Relaxed structures: Fm-3m Ca(110) on F-43m ZnSe(110)

1 cell of Ca(110) on 1 of ZnSe(110), with [1-10] along [1-10]; the film is strained by +1.6% and +1.6% in the plane and −0.5% along its normal. The learned potential PET-MAD placed the film on the substrate, for up to three pairs of terminations. DFT then relaxed up to 6 Å on each side of the interface, with the rest of the substrate held and the rest of the film rigid, and the same atoms of each slab alone.

The interface (Ca6Se10Zn10), relaxed in r2SCAN+rVV10:
26
Lattice="3.9914 0 0 0 5.6447 0 0 0 43.2" pbc="T T F"
Se 3.988 4.357 7.185
Zn 1.991 3.236 7.818
Zn 0.001 5.633 9.254
Se 1.995 1.408 9.355
Se 0.001 4.252 11.31
Zn 1.997 2.833 11.354
Zn 0 0 13.324
Se 1.996 1.411 13.324
Zn 1.996 2.822 15.319
Se 0 4.234 15.319
Zn 0 0 17.315
Se 1.996 1.411 17.315
Zn 1.996 2.822 19.311
Se 0 4.234 19.311
Se 1.993 1.393 21.276
Zn 3.989 5.633 21.328
Zn 1.989 2.867 23.197
Se 3.984 4.256 23.365
Se 1.978 1.354 25.14
Zn 3.968 5.444 25.653
Ca 3.975 2.721 26.625
Ca 1.954 5.595 28.206
Ca 3.848 2.724 30.374
Ca 1.805 5.52 32.315
Ca 3.794 2.691 34.246
Ca 1.792 5.514 36.104

The strained slab of Fm-3m Ca(110) alone (Ca6), relaxed in r2SCAN+rVV10:
6
Lattice="3.9914 0 0 0 5.6447 0 0 0 23.04" pbc="T T F"
Ca 3.7 2.729 6.766
Ca 1.714 5.552 8.607
Ca 3.721 2.735 10.524
Ca 1.724 5.557 12.485
Ca 3.713 2.728 14.416
Ca 1.71 5.551 16.274
